Relaxed point defects in Ca2Ta2O7 (Fd-3m)

Each is one defect in a periodic cell, named by the atoms that it adds and removes. Nearby atoms may have rearranged, and its site needn't be the most stable one. Unless it was free, the lattice is the bulk crystal's, which may come from another functional.

O in place of one Ca atom (Ca15O57Ta16, charge +2), loosely relaxed in r2SCAN:
88
Lattice="0 10.4317 0 -10.4317 0 0 0 0 10.4317" pbc="T T T"
Ta -5.209 0.015 0.017
Ta -2.577 2.609 0.005
Ta -10.416 5.222 0.017
Ca -5.182 5.247 0.005
Ta -7.824 7.854 0.007
Ca -2.637 7.792 0.182
O -10.39 0.05 0.482
O -1.275 3.908 0.734
O -6.523 9.156 0.738
O -6.018 1.324 1.289
O -3.91 3.322 1.303
O -9.107 4.413 1.289
O -7.108 6.521 1.303
O -0.688 6.509 1.335
O -3.923 9.743 1.335
O -1.908 1.35 1.37
O -3.914 6.521 1.353
O -9.08 8.524 1.372
O -6.505 3.925 1.873
O -1.439 8.993 2.041
Ta -5.209 2.621 2.598
Ta -7.809 5.221 2.596
Ta -0.004 7.818 2.65
Ta -2.612 10.426 2.649
Ca -0.146 2.706 2.703
Ca -2.639 5.231 2.653
Ca -5.202 7.795 2.655
Ca -7.724 10.284 2.706
O -3.936 1.306 3.329
O -9.123 6.496 3.328
O -1.295 0.735 3.925
O -6.532 1.895 3.877
O -8.535 3.9 3.878
O -4.512 3.921 3.913
O -1.325 3.94 3.935
O -6.51 5.92 3.913
O -9.694 9.135 3.926
O -6.491 9.107 3.937
O -1.267 7.101 3.993
O -3.331 9.164 3.993
O -9.126 1.304 4.404
O -3.894 6.539 4.541
Ta -10.417 0.015 5.224
Ca -5.2 0.001 5.231
Ta -7.817 2.615 5.183
Ca -2.623 2.652 5.237
Ca -10.429 5.23 5.23
Ta -5.204 5.227 5.23
Ca -7.776 7.809 5.236
Ta -2.591 7.841 5.26
O -6.516 3.916 5.908
O -1.275 9.157 5.984
O -7.085 1.301 6.465
O -3.907 1.333 6.529
O -0.679 1.322 6.528
O -9.13 3.345 6.466
O -3.896 4.528 6.54
O -9.096 6.527 6.53
O -5.903 6.536 6.539
O -9.109 9.753 6.529
O -1.874 6.57 6.587
O -3.861 8.557 6.587
O -1.271 3.966 7.12
O -6.465 9.16 7.12
Ta -7.786 0.036 7.813
Ca -2.662 0.117 7.789
Ta -10.396 2.645 7.813
Ca -5.19 2.657 7.799
Ca -7.775 5.242 7.802
Ca -10.316 7.772 7.791
Ta -2.594 5.234 7.855
Ta -5.197 7.836 7.856
O -8.987 1.444 8.482
O -3.884 6.548 8.57
O -6.483 0.744 9.122
O -1.343 1.978 9.06
O -9.688 3.949 9.121
O -6.475 3.956 9.099
O -8.452 9.089 9.062
O -3.304 3.946 9.16
O -1.288 5.987 9.17
O -6.485 7.127 9.162
O -4.445 9.144 9.169
O -1.114 9.317 9.38
O -3.887 1.305 9.743
O -9.126 6.544 9.744
O -0.151 10.279 9.7
Ca -7.717 2.713 10.266

O in place of one Ca atom (Ca15O57Ta16, charge -2), loosely relaxed in r2SCAN:
88
Lattice="0 10.4317 0 -10.4317 0 0 0 0 10.4317" pbc="T T T"
Ca -5.241 5.188 -0.001
Ca -2.579 7.854 0.016
O -1.313 3.884 0.688
O -6.55 9.12 0.689
O -9.335 1.102 1.109
O -5.861 1.285 1.285
O -2.021 1.334 1.332
O -3.934 3.326 1.283
O -9.15 4.564 1.286
O -7.108 6.497 1.284
O -3.935 6.498 1.292
O -0.739 6.501 1.276
O -9.097 8.411 1.332
O -3.93 9.691 1.278
O -6.482 3.95 1.93
O -8.443 1.979 1.957
O -1.382 9.049 1.972
Ca -0.101 2.531 2.534
Ca -7.91 10.317 2.53
Ta -5.232 2.59 2.593
Ta -7.841 5.198 2.592
Ca -2.637 5.196 2.594
Ca -5.234 7.797 2.597
Ta -0.022 7.801 2.58
Ta -2.628 10.411 2.579
O -3.93 1.287 3.333
O -9.147 6.498 3.332
O -1.31 0.694 3.879
O -6.488 1.919 3.943
O -8.518 3.941 3.94
O -4.494 3.902 3.905
O -1.315 3.881 3.877
O -6.533 5.935 3.906
O -1.319 7.066 3.907
O -9.737 9.12 3.878
O -6.555 9.116 3.876
O -3.365 9.116 3.908
O -9.147 1.284 4.55
O -3.934 6.502 4.482
Ta -7.842 2.59 5.2
Ca -2.638 2.597 5.192
Ta -5.236 5.197 5.193
Ca -0.008 5.194 5.194
Ca -7.832 7.792 5.194
Ta -2.626 7.807 5.195
Ca -5.239 10.424 5.191
Ta -0.021 10.41 5.192
O -6.53 3.903 5.925
O -1.321 9.108 5.864
O -7.106 1.283 6.495
O -3.935 1.295 6.495
O -0.739 1.278 6.496
O -9.147 3.324 6.495
O -3.933 4.485 6.501
O -9.137 6.498 6.497
O -5.947 6.499 6.501
O -1.937 6.494 6.491
O -3.935 8.496 6.494
O -9.151 9.691 6.495
O -1.317 3.909 7.063
O -6.52 9.115 7.063
Ca -2.579 0.018 7.85
Ca -5.231 2.598 7.795
Ta -0.029 2.582 7.8
Ca -7.833 5.2 7.792
Ta -2.624 5.201 7.804
Ta -5.228 7.807 7.804
Ta -7.85 10.403 7.799
Ca -10.416 7.851 7.852
O -9.096 1.335 8.402
O -3.934 6.496 8.493
O -1.519 8.914 8.912
O -1.382 1.963 9.048
O -8.469 9.048 9.047
O -6.555 0.69 9.121
O -9.74 3.876 9.121
O -6.555 3.878 9.114
O -3.362 3.911 9.113
O -1.32 5.868 9.104
O -6.519 7.068 9.113
O -4.563 9.109 9.108
O -3.934 1.283 9.688
O -9.147 6.496 9.69
Ca -7.919 2.514 10.287
Ta -2.628 2.584 10.408
Ta -0.02 5.197 10.407
Ta -7.846 7.802 10.405
Ta -5.234 10.414 10.409

O in place of one Ca atom (Ca15O57Ta16, charge -4), loosely relaxed in r2SCAN:
88
Lattice="0 10.4317 0 -10.4317 0 0 0 0 10.4317" pbc="T T T"
Ca -2.548 7.889 0.081
O -1.317 3.887 0.693
O -6.547 9.116 0.695
O -9.353 1.081 1.078
O -5.859 1.263 1.301
O -3.967 3.356 1.268
O -9.173 4.57 1.305
O -7.079 6.466 1.269
O -3.924 6.506 1.289
O -0.752 6.531 1.255
O -3.902 9.682 1.256
O -2.058 1.367 1.363
O -9.066 8.374 1.361
O -8.465 1.96 1.928
O -6.471 3.961 1.979
O -1.411 9.022 2.037
Ca -0.113 2.532 2.525
Ca -7.908 10.309 2.526
Ta -5.223 2.588 2.589
Ta -7.845 5.21 2.589
Ca -2.644 5.194 2.606
Ca -5.234 7.787 2.608
Ta -0.016 7.794 2.598
Ta -2.636 10.418 2.6
O -3.945 1.287 3.392
O -9.145 6.488 3.393
O -1.297 0.705 3.874
O -6.51 1.93 3.922
O -8.506 3.921 3.923
O -4.471 3.901 3.915
O -1.315 3.872 3.864
O -6.531 5.958 3.916
O -1.314 7.019 3.935
O -9.728 9.133 3.873
O -6.561 9.114 3.864
O -3.418 9.122 3.938
O -3.933 6.501 4.469
O -9.144 1.287 4.559
Ta -7.839 2.593 5.208
Ca -2.655 2.616 5.199
Ta -5.235 5.196 5.193
Ca -0.005 5.195 5.191
Ca -7.818 7.774 5.2
Ta -2.623 7.807 5.187
Ca -5.238 10.428 5.19
Ta -0.017 10.413 5.197
O -6.528 3.903 5.942
O -1.323 9.111 5.856
O -7.057 1.276 6.469
O -3.926 1.29 6.512
O -0.75 1.268 6.503
O -9.153 3.373 6.47
O -3.929 4.459 6.482
O -9.141 6.503 6.513
O -5.972 6.503 6.482
O -1.945 6.513 6.509
O -3.917 8.487 6.511
O -9.163 9.68 6.502
O -1.318 3.923 7
O -6.507 9.111 7.003
Ca -2.571 0.019 7.846
Ca -5.225 2.61 7.781
Ta -0.031 2.594 7.789
Ca -7.82 5.207 7.784
Ta -2.622 5.193 7.807
Ta -5.238 7.81 7.806
Ca -10.411 7.856 7.85
Ta -7.839 10.4 7.787
O -9.072 1.358 8.344
O -3.961 6.469 8.442
O -1.499 8.931 8.943
O -1.413 2 9.016
O -8.43 9.017 9.014
O -6.578 0.699 9.139
O -9.731 3.853 9.14
O -6.559 3.869 9.115
O -3.392 3.936 9.12
O -1.303 5.857 9.089
O -6.493 7.037 9.121
O -4.573 9.124 9.094
O -3.936 1.281 9.683
O -9.148 6.494 9.686
Ca -7.93 2.498 10.257
Ta -2.626 2.582 10.406
Ca -5.237 5.193 10.424
Ta -0.02 5.201 10.411
Ta -7.848 7.807 10.403
Ta -5.23 10.411 10.412

O in place of one Ca atom (Ca15O57Ta16, charge +1, atomic moments summing to 0.9 μB), loosely relaxed in r2SCAN:
88
Lattice="0 10.4317 0 -10.4317 0 0 0 0 10.4317" pbc="T T T"
Ta -5.204 0.018 0.026
Ta -2.589 2.63 0.022
Ta -10.413 5.227 0.026
Ca -5.183 5.248 0.008
Ta -7.801 7.843 0.022
O -10.405 0.032 0.223
Ca -2.616 7.815 0.175
O -1.291 3.936 0.756
O -6.496 9.141 0.757
O -6.026 1.313 1.306
O -3.938 3.34 1.308
O -9.119 4.406 1.307
O -7.092 6.494 1.308
O -0.679 6.53 1.329
O -3.902 9.752 1.33
O -1.94 1.402 1.408
O -3.904 6.528 1.352
O -9.03 8.492 1.407
O -6.528 3.904 1.892
O -1.392 9.039 2.042
Ta -2.592 0.02 2.636
Ta -5.218 2.613 2.61
Ta -7.818 5.214 2.61
Ta -10.411 7.839 2.636
Ca -0.161 2.709 2.71
Ca -2.635 5.241 2.662
Ca -5.191 7.797 2.662
Ca -7.722 10.271 2.71
O -3.945 1.301 3.342
O -9.131 6.487 3.342
O -1.293 0.75 3.942
O -6.536 1.893 3.893
O -8.539 3.896 3.893
O -4.516 3.917 3.921
O -6.514 5.915 3.921
O -9.682 9.138 3.942
O -1.325 3.943 3.951
O -1.266 7.11 3.978
O -6.489 9.106 3.951
O -3.32 9.165 3.979
O -9.125 1.307 4.412
O -3.895 6.536 4.541
Ta -10.413 0.018 5.235
Ca -5.183 0.005 5.246
Ta -7.82 2.612 5.205
Ca -10.426 5.248 5.246
Ta -5.203 5.228 5.235
Ta -2.584 7.847 5.242
Ca -2.626 2.65 5.257
Ca -7.781 7.805 5.257
O -6.515 3.916 5.917
O -1.272 9.159 5.963
O -7.082 1.302 6.477
O -3.898 1.334 6.538
O -0.674 1.32 6.545
O -9.129 3.35 6.478
O -3.895 4.529 6.542
O -9.097 6.533 6.538
O -5.902 6.536 6.541
O -9.112 9.757 6.545
O -1.878 6.571 6.577
O -3.861 8.553 6.577
O -1.265 3.973 7.11
O -6.458 9.166 7.11
Ta -7.786 0.028 7.834
Ca -2.641 0.114 7.818
Ta -10.403 2.645 7.834
Ca -5.183 2.653 7.804
Ca -7.778 5.248 7.805
Ca -10.318 7.79 7.818
Ta -2.586 5.239 7.853
Ta -5.192 7.845 7.853
O -8.982 1.449 8.476
O -3.868 6.563 8.56
O -6.481 0.752 9.135
O -1.363 2.048 9.066
O -9.679 3.95 9.135
O -6.481 3.95 9.109
O -8.382 9.068 9.066
O -3.319 3.966 9.168
O -1.275 5.954 9.165
O -6.465 7.111 9.168
O -4.478 9.156 9.165
O -1.279 9.154 9.251
O -0.24 10.189 9.445
O -3.89 1.316 9.758
O -9.115 6.542 9.757
Ca -7.724 2.707 10.264

O in place of one Ca atom (Ca15O57Ta16, charge -3, atomic moments summing to 0.8 μB), loosely relaxed in r2SCAN:
88
Lattice="0 10.4317 0 -10.4317 0 0 0 0 10.4317" pbc="T T T"
Ca -5.242 5.188 0.004
Ca -2.578 7.854 0.019
O -1.308 3.879 0.691
O -6.553 9.123 0.691
O -9.348 1.088 1.091
O -5.866 1.284 1.284
O -2.048 1.352 1.35
O -3.954 3.351 1.277
O -9.148 4.562 1.284
O -7.082 6.476 1.276
O -3.93 6.503 1.295
O -0.743 6.497 1.275
O -9.079 8.384 1.349
O -3.935 9.688 1.276
O -8.46 1.965 1.946
O -6.483 3.949 1.954
O -1.402 9.029 1.992
Ca -0.116 2.523 2.529
Ca -7.914 10.307 2.525
Ta -5.22 2.588 2.591
Ta -7.843 5.211 2.591
Ca -2.637 5.197 2.595
Ca -5.234 7.797 2.598
Ta -0.026 7.801 2.581
Ta -2.629 10.406 2.582
O -3.947 1.287 3.36
O -9.146 6.484 3.359
O -1.307 0.696 3.878
O -6.498 1.925 3.931
O -8.508 3.932 3.93
O -4.485 3.903 3.91
O -1.314 3.878 3.871
O -6.529 5.945 3.91
O -1.312 7.043 3.931
O -9.736 9.123 3.877
O -6.556 9.118 3.87
O -3.389 9.121 3.932
O -3.931 6.502 4.481
O -9.146 1.285 4.553
Ta -7.84 2.592 5.205
Ca -2.637 2.601 5.192
Ta -5.236 5.197 5.191
Ca -0.001 5.193 5.192
Ca -7.828 7.793 5.193
Ta -2.624 7.808 5.194
Ca -5.239 10.43 5.19
Ta -0.019 10.412 5.191
O -6.528 3.904 5.934
O -1.318 9.112 5.867
O -7.081 1.28 6.476
O -3.931 1.301 6.5
O -0.743 1.28 6.491
O -9.151 3.35 6.476
O -3.933 4.482 6.498
O -9.132 6.503 6.5
O -5.949 6.499 6.498
O -1.937 6.51 6.509
O -3.92 8.495 6.51
O -9.15 9.687 6.49
O -1.316 3.929 7.039
O -6.502 9.116 7.039
Ca -2.584 0.014 7.844
Ca -5.229 2.602 7.796
Ta -0.026 2.581 7.796
Ca -7.831 5.203 7.793
Ta -2.623 5.193 7.807
Ca -10.419 7.847 7.846
Ta -5.238 7.808 7.806
Ta -7.85 10.405 7.796
O -9.086 1.345 8.383
O -3.929 6.502 8.481
O -1.504 8.929 8.927
O -1.405 1.989 9.023
O -8.443 9.025 9.022
O -6.557 0.693 9.124
O -9.737 3.874 9.124
O -6.559 3.874 9.115
O -3.386 3.931 9.118
O -1.319 5.869 9.109
O -6.5 7.045 9.119
O -4.561 9.11 9.111
O -3.937 1.28 9.686
O -9.15 6.493 9.686
Ca -7.921 2.51 10.281
Ta -2.626 2.579 10.405
Ta -0.019 5.196 10.408
Ta -7.852 7.805 10.404
Ta -5.235 10.413 10.409

O in place of one Ta atom (Ca16O57Ta15, charge -3), loosely relaxed in r2SCAN:
88
Lattice="0 10.4317 0 -10.4317 0 0 0 0 10.4317" pbc="T T T"
Ca -0.027 -0.001 -0.001
Ca -7.771 2.589 0.019
Ca -5.282 5.241 0.016
Ta -7.837 7.816 0.002
Ca -2.65 7.843 0.033
Ta -10.37 5.167 0.075
O -1.334 3.884 0.668
O -6.567 9.141 0.741
O -3.984 3.296 1.161
O -9.13 1.286 1.28
O -5.917 1.276 1.281
O -1.965 1.272 1.274
O -9.14 4.481 1.334
O -7.158 6.495 1.262
O -3.936 6.503 1.322
O -0.732 6.497 1.309
O -9.156 8.532 1.304
O -3.913 9.665 1.257
O -6.527 3.919 1.916
O -1.33 9.093 1.864
Ca -7.764 0.045 2.591
Ca -10.316 2.642 2.629
Ca -2.682 5.097 2.619
Ta -0.016 7.805 2.601
Ta -2.652 10.393 2.587
Ta -5.195 2.66 2.656
Ta -7.694 5.29 2.745
Ca -5.264 7.766 2.672
O -3.989 1.156 3.289
O -9.178 6.505 3.306
O -4.234 3.737 3.746
O -6.549 6.152 3.841
O -1.342 0.658 3.891
O -6.525 1.925 3.92
O -1.242 3.871 3.873
O -1.294 7.131 3.939
O -3.329 9.009 3.866
O -9.762 9.129 3.901
O -6.542 9.161 3.923
O -8.517 3.957 3.952
O -9.139 1.334 4.48
O -3.622 6.255 4.555
Ca -2.675 2.619 5.108
Ca -5.283 0.02 5.241
Ta -10.37 0.074 5.165
Ca -0.037 5.207 5.204
Ca -7.812 7.731 5.19
Ta -7.702 2.75 5.286
Ta -2.54 7.879 5.275
O -4.41 5.622 5.619
O -1.316 9.174 5.944
O -6.556 3.844 6.153
O -3.64 4.549 6.269
O -7.163 1.265 6.491
O -3.933 1.319 6.505
O -0.727 1.312 6.495
O -9.183 3.314 6.502
O -9.232 6.511 6.506
O -3.974 8.473 6.456
O -9.161 9.723 6.521
O -1.841 6.609 6.61
O -6.37 6.684 6.675
O -1.301 3.934 7.13
O -6.475 9.246 7.142
Ca -7.813 5.2 7.728
Ta -5.323 7.722 7.722
Ta -7.832 0.004 7.81
Ca -2.667 0.013 7.846
Ta -0.016 2.602 7.803
Ca -5.247 2.694 7.751
Ca -10.426 7.841 7.837
Ta -2.538 5.279 7.876
O -9.15 1.311 8.533
O -3.981 6.45 8.471
O -3.326 3.865 9.012
O -6.571 0.737 9.148
O -1.327 1.865 9.097
O -9.764 3.901 9.13
O -8.557 9.112 9.109
O -4.562 9.11 9.108
O -1.341 9.131 9.133
O -6.538 3.925 9.151
O -1.32 5.94 9.178
O -6.482 7.143 9.238
O -3.913 1.257 9.676
O -9.158 6.517 9.725
Ta -2.65 2.59 10.391
Ta -5.24 10.402 10.402

O in place of one Ta atom (Ca16O57Ta15, charge -7), loosely relaxed in r2SCAN:
88
Lattice="0 10.4317 0 -10.4317 0 0 0 0 10.4317" pbc="T T T"
O -1.295 3.876 0.713
O -6.557 9.138 0.713
O -3.969 3.288 1.22
O -7.144 6.465 1.222
O -9.149 1.281 1.28
O -5.89 1.268 1.276
O -1.932 1.308 1.304
O -9.163 4.54 1.275
O -3.95 6.481 1.28
O -0.756 6.53 1.271
O -9.122 8.502 1.307
O -3.901 9.675 1.27
O -6.556 3.876 1.879
O -1.299 9.133 1.852
Ca -0.009 2.602 2.602
Ta -0.043 7.794 2.627
Ca -7.829 10.418 2.6
Ta -2.638 10.389 2.627
Ta -5.194 2.669 2.666
Ta -7.763 5.239 2.666
Ca -2.736 5.188 2.676
Ca -5.243 7.694 2.676
O -3.966 1.223 3.284
O -9.207 6.468 3.286
O -4.324 3.8 3.796
O -6.631 6.107 3.797
O -1.288 0.718 3.871
O -6.548 1.885 3.885
O -8.548 3.884 3.884
O -1.288 3.896 3.896
O -9.715 9.146 3.87
O -6.534 9.142 3.895
O -1.242 7.174 3.96
O -3.259 9.188 3.958
O -3.743 6.687 4.062
O -9.159 1.275 4.539
Ta -7.764 2.668 5.24
Ca -2.738 2.675 5.183
Ca -0.02 5.21 5.213
Ca -7.755 7.695 5.184
Ca -5.222 10.413 5.213
Ta -0.039 10.395 5.219
Ta -2.786 7.645 5.291
O -1.329 9.103 5.898
O -6.634 3.8 6.113
O -7.145 1.223 6.467
O -3.95 1.281 6.48
O -0.758 1.274 6.528
O -9.211 3.289 6.467
O -9.15 6.482 6.481
O -3.9 6.533 6.531
O -1.586 6.455 6.454
O -3.978 8.844 6.453
O -9.161 9.677 6.528
O -3.741 4.063 6.682
O -6.369 6.689 6.682
O -1.242 3.962 7.179
O -6.472 9.19 7.175
Ta -2.787 5.292 7.643
Ta -5.141 7.646 7.644
Ca -5.239 2.68 7.695
Ca -7.751 5.194 7.697
Ta -0.044 2.627 7.794
Ca -0.044 7.754 7.757
Ta -7.804 10.388 7.795
Ca -2.678 10.389 7.754
O -9.126 1.308 8.501
O -3.977 6.455 8.842
O -6.564 0.717 9.147
O -1.304 1.854 9.129
O -9.716 3.868 9.149
O -6.534 3.897 9.14
O -1.329 5.904 9.102
O -8.578 9.128 9.13
O -4.53 9.102 9.101
O -1.338 9.096 9.094
O -3.264 3.959 9.184
O -6.474 7.168 9.185
O -3.907 1.274 9.672
O -9.159 6.525 9.674
Ca -7.832 2.606 10.416
Ta -2.641 2.627 10.387
Ca -5.218 5.212 10.41
Ta -0.041 5.219 10.394
Ta -7.805 7.792 10.386
Ca -2.676 7.752 10.386
Ta -5.213 10.391 10.392
Ca -0.035 10.4 10.404

Ca in place of one O atom (Ca17O55Ta16, charge +2), loosely relaxed in r2SCAN:
88
Lattice="0 10.4317 0 -10.4317 0 0 0 0 10.4317" pbc="T T T"
Ca -2.632 7.902 0.024
Ta -7.748 7.917 0.113
O -1.276 3.969 0.655
O -6.451 9.247 0.794
O -1.792 1.373 1.235
O -3.881 3.423 1.218
O -3.806 9.88 1.207
O -9.127 1.312 1.295
O -9.143 4.499 1.26
O -3.917 6.517 1.301
O -0.72 6.521 1.29
O -7.114 6.526 1.376
O -9.087 8.509 1.416
O -6.565 3.84 1.783
O -1.24 9.14 1.869
Ta -2.451 0.092 2.515
Ca -10.427 2.684 2.538
Ta -5.133 2.797 2.499
Ca -2.523 5.234 2.538
Ta -7.885 5.162 2.599
Ta -0.043 7.762 2.632
Ca -5.323 7.39 2.716
Ca -8.264 10.33 2.709
Ca -5.408 10.27 2.767
O -3.806 1.4 3.16
O -9.184 6.431 3.334
O -6.452 1.812 3.79
O -8.509 3.794 3.848
O -3.392 9.21 3.828
O -1.241 0.738 3.9
O -4.463 3.903 3.943
O -1.307 3.912 3.878
O -6.553 5.788 3.915
O -1.404 7.131 3.874
O -9.791 9.044 3.995
O -6.604 9.039 4
O -9.088 1.191 4.529
O -4.006 6.539 4.514
Ta -7.749 2.493 5.121
Ca -2.631 2.584 5.136
Ta -2.725 7.894 5.144
Ca -0.044 5.194 5.219
Ta -5.232 5.167 5.282
Ca -7.921 7.751 5.289
Ta -0.044 10.405 5.277
Ca -5.323 10.322 5.647
O -6.49 3.814 5.892
O -1.405 9.164 5.908
O -9.082 3.256 6.44
O -7.115 1.23 6.511
O -3.916 1.305 6.519
O -0.72 1.316 6.518
O -3.917 4.511 6.542
O -5.999 6.489 6.549
O -1.973 6.578 6.461
O -4.007 8.523 6.497
O -9.201 6.48 6.558
O -9.184 9.705 6.608
O -1.262 3.967 7.056
O -6.553 9.123 7.25
Ta -10.38 2.675 7.739
Ca -2.523 0.068 7.805
Ca -5.169 2.696 7.81
Ca -7.845 5.212 7.827
Ta -2.555 5.273 7.766
Ca -0.045 7.82 7.845
Ta -7.885 0.007 7.877
Ta -5.232 7.757 7.871
O -9.142 1.348 8.54
O -3.917 6.497 8.527
O -1.275 1.951 9.07
O -6.514 3.944 9.094
O -9.7 3.979 9.059
O -3.269 3.958 9.08
O -1.262 5.983 9.071
O -4.463 9.097 9.134
O -1.307 9.161 9.127
O -6.565 0.825 9.198
O -6.489 7.145 9.224
O -8.508 9.191 9.245
O -3.88 1.389 9.614
O -9.082 6.598 9.783
Ta -5.132 0.108 10.242
Ta -2.519 2.691 10.347
Ca -5.169 5.227 10.342
Ca -10.427 0.068 10.355
Ca -7.881 2.666 10.373
Ta -10.38 5.3 10.363

Ca in place of one O atom (Ca17O55Ta16, charge +4), relaxed in r2SCAN:
88
Lattice="0 10.4317 0 -10.4317 0 0 0 0 10.4317" pbc="T T T"
Ta -7.758 7.784 0.04
Ta -5.178 10.37 0.037
Ca -10.187 2.359 0.26
O -1.33 3.936 0.644
O -6.449 9.057 0.786
O -1.639 1.352 1.275
O -3.932 3.3 1.304
O -9.178 4.24 1.278
O -7.164 6.408 1.278
O -3.901 6.512 1.309
O -0.683 6.533 1.311
O -3.802 9.77 1.278
O -5.971 1.239 1.356
O -9.064 8.577 1.357
O -6.53 3.818 1.882
O -1.209 9.136 1.885
Ta -2.486 0.049 2.565
Ta -7.875 5.093 2.566
Ca -2.619 5.229 2.593
Ca -5.147 7.773 2.639
Ta -5.192 2.567 2.659
Ta -10.389 7.801 2.663
Ca -7.629 10.243 2.795
Ca -0.076 2.687 3.169
O -3.812 1.328 3.259
O -9.147 6.423 3.266
O -1.224 0.724 3.924
O -8.545 3.829 3.922
O -4.522 3.894 3.916
O -6.561 5.831 3.869
O -1.289 7.131 3.915
O -3.233 9.168 3.868
O -6.46 1.813 3.97
O -1.389 3.995 4.034
O -6.435 9.038 3.99
O -9.633 9.066 3.974
O -9.071 1.247 4.466
O -3.936 6.544 4.477
Ca -2.729 2.65 5.239
Ta -5.25 5.246 5.173
Ca -0.048 5.331 5.246
Ta -2.639 7.861 5.172
Ta -7.761 2.564 5.252
Ca -7.785 7.75 5.253
Ta -10.389 10.372 5.251
Ca -5.161 10.387 5.272
O -6.503 3.894 5.91
O -1.288 9.113 5.906
O -3.901 1.286 6.521
O -0.674 1.282 6.527
O -9.109 3.289 6.52
O -3.926 4.507 6.49
O -9.112 6.507 6.521
O -5.945 6.541 6.489
O -1.906 6.537 6.492
O -3.937 8.552 6.489
O -7.16 1.321 6.621
O -9.147 9.769 6.623
O -1.323 3.934 7.096
O -6.556 9.166 7.203
Ca -5.174 2.646 7.71
Ta -0.055 2.668 7.707
Ca -0.038 7.783 7.706
Ca -2.618 0.004 7.807
Ca -7.823 5.229 7.806
Ta -2.675 5.281 7.757
Ta -5.256 7.863 7.787
Ta -7.871 0.044 7.947
O -3.928 6.537 8.524
O -9.154 1.33 8.824
O -6.392 3.988 9.04
O -1.38 8.998 9.039
O -1.317 1.958 9.115
O -9.772 3.918 9.121
O -3.335 3.93 9.094
O -1.323 5.931 9.094
O -6.505 7.12 9.138
O -4.514 9.108 9.14
O -6.505 0.718 9.203
O -8.534 9.115 9.207
O -3.913 1.287 9.74
O -9.114 6.525 9.738
Ca -7.278 2.676 10.337
Ca -0.067 9.877 10.339
Ta -2.73 2.664 10.376
Ca -5.179 5.319 10.387
Ta -0.052 5.338 10.377
Ca -2.721 7.789 10.378

Ca in place of one O atom (Ca17O55Ta16, charge -2), loosely relaxed in r2SCAN:
88
Lattice="0 10.4317 0 -10.4317 0 0 0 0 10.4317" pbc="T T T"
Ta -2.799 2.585 0.023
Ca -2.718 7.97 0
Ta -5.058 0.487 0.101
Ta -7.737 7.961 0.121
O -1.261 3.942 0.6
O -6.497 9.307 0.86
O -1.61 1.396 1.21
O -9.127 4.486 1.239
O -3.825 9.721 1.243
O -9.075 1.329 1.277
O -0.743 6.525 1.299
O -3.932 6.562 1.294
O -3.681 3.663 1.424
O -7.092 6.541 1.373
O -9.101 8.538 1.423
O -6.512 3.865 1.8
O -1.279 9.15 1.91
Ta -5.058 2.506 2.121
Ta -2.5 0.194 2.412
Ca -10.428 2.719 2.456
Ta -7.826 5.119 2.549
Ca -2.55 5.29 2.595
Ta -0.042 7.767 2.628
Ca -5.337 7.375 2.713
Ca -8.223 10.344 2.694
Ca -5.362 10.165 2.873
O -3.826 1.364 3.318
O -9.187 6.417 3.286
O -6.498 1.744 3.733
O -8.51 3.794 3.823
O -1.279 0.696 3.889
O -4.524 3.91 3.924
O -1.293 3.907 3.865
O -6.599 5.84 3.945
O -1.383 7.121 3.908
O -3.402 9.185 3.852
O -9.787 9.044 3.994
O -6.632 8.995 4.041
O -9.102 1.183 4.5
O -3.997 6.538 4.488
Ta -7.738 2.485 5.078
Ca -2.719 2.605 5.069
Ta -2.735 7.907 5.132
Ta -5.222 5.103 5.196
Ca -0.009 5.13 5.225
Ca -7.846 7.692 5.349
Ta -0.042 10.41 5.271
Ca -5.338 10.325 5.663
O -6.528 3.811 5.9
O -1.382 9.13 5.918
O -9.117 3.199 6.402
O -7.092 1.234 6.497
O -3.932 1.311 6.477
O -0.742 1.307 6.514
O -3.928 4.468 6.542
O -2.034 6.553 6.486
O -3.998 8.55 6.5
O -9.227 6.472 6.566
O -5.955 6.479 6.56
O -9.186 9.752 6.621
O -1.277 3.982 7.059
O -6.599 9.093 7.199
Ca -2.551 0.01 7.749
Ca -5.158 2.684 7.799
Ta -0.021 2.664 7.797
Ca -7.819 5.225 7.811
Ta -2.61 5.251 7.787
Ta -7.825 0.058 7.921
Ta -5.222 7.842 7.936
Ca -0.014 7.813 7.905
O -9.126 1.368 8.552
O -3.928 6.497 8.57
O -9.666 4.035 9.004
O -1.261 2.006 9.097
O -3.347 3.922 9.116
O -6.5 3.973 9.065
O -1.277 5.979 9.056
O -4.524 9.117 9.127
O -1.293 9.174 9.131
O -6.511 0.81 9.173
O -6.527 7.138 9.228
O -8.509 9.216 9.245
O -3.68 1.183 9.375
O -9.116 6.637 9.84
Ca -10.427 0.149 10.32
Ca -7.775 2.658 10.381
Ca -5.159 5.24 10.354
Ta -0.02 5.242 10.374
